Relaxed point defects in MoWSe4 (Pmma)

Each is one defect in a periodic cell, named by the atoms that it adds and removes. Nearby atoms may have rearranged, and its site needn't be the most stable one. Unless it was free, the lattice is the bulk crystal's, which may come from another functional.

One Se vacancy (Mo12Se47W12), relaxed in HSE06+D3(BJ):
71
Lattice="0 0 -11.235 0 9.7318 5.6175 12.632 0 11.235" pbc="T T T"
Se 1.469 0.055 -9.289
Se 1.464 4.774 -6.553
Mo 3.159 0.085 -5.682
Mo 3.159 3.159 -5.682
Se 1.464 0.04 -3.836
Se 1.464 3.204 -3.836
Se 4.767 3.253 -3.779
Se 1.446 6.508 -3.742
W 3.111 1.622 -2.841
W 3.089 4.861 -2.82
W 3.115 8.137 -2.791
Se 7.792 0.001 -1.868
Se 7.792 3.243 -1.868
Se 1.447 1.622 -0.96
Se 4.743 1.622 -0.941
Se 1.436 4.866 -0.94
Se 4.74 4.867 -0.941
Se 4.768 8.124 -0.918
Se 1.464 8.202 -0.936
Mo 3.09 0.005 -0.002
Mo 9.449 0 0.007
Mo 3.09 3.239 -0.002
Mo 9.449 3.244 0.007
Mo 3.09 6.499 -0.009
Se 7.792 1.622 0.933
Se 11.104 1.622 0.936
Se 7.793 4.865 0.938
Se 7.792 8.107 0.939
Se 4.767 9.723 1.839
Se 4.773 0.023 1.863
Se 1.469 3.189 1.946
Se 4.773 3.221 1.863
Se 1.446 6.468 1.875
Se 4.746 6.487 1.865
W 9.445 1.622 2.807
W 3.115 4.839 2.827
W 9.453 4.862 2.809
W 3.089 8.114 2.798
W 9.45 8.108 2.808
W 3.17 1.622 2.905
Se 11.11 0.01 3.758
Se 7.792 3.246 3.751
Se 11.11 3.234 3.758
Se 7.792 6.486 3.752
Se 11.107 6.485 3.755
Se 4.877 1.622 4.681
Se 4.768 4.851 4.7
Se 1.436 8.109 4.677
Se 4.74 8.109 4.677
Mo 9.447 0 5.626
Mo 9.447 3.244 5.626
Mo 3.09 6.477 5.608
Mo 9.45 6.49 5.627
Se 11.11 1.622 6.542
Se 7.794 1.622 6.558
Se 7.792 4.869 6.556
Se 11.104 4.867 6.555
Se 7.793 8.111 6.556
Se 11.106 8.114 6.556
Se 4.746 6.488 7.482
W 9.454 1.622 8.42
W 9.45 4.868 8.425
W 9.453 8.114 8.426
Se 11.107 3.245 9.366
Se 7.792 6.49 9.37
Se 11.107 6.491 9.372
Se 7.792 9.729 9.368
Mo 9.45 6.486 11.245
Se 11.106 4.862 12.173
Se 11.104 8.109 12.172
Se 11.107 9.731 14.983
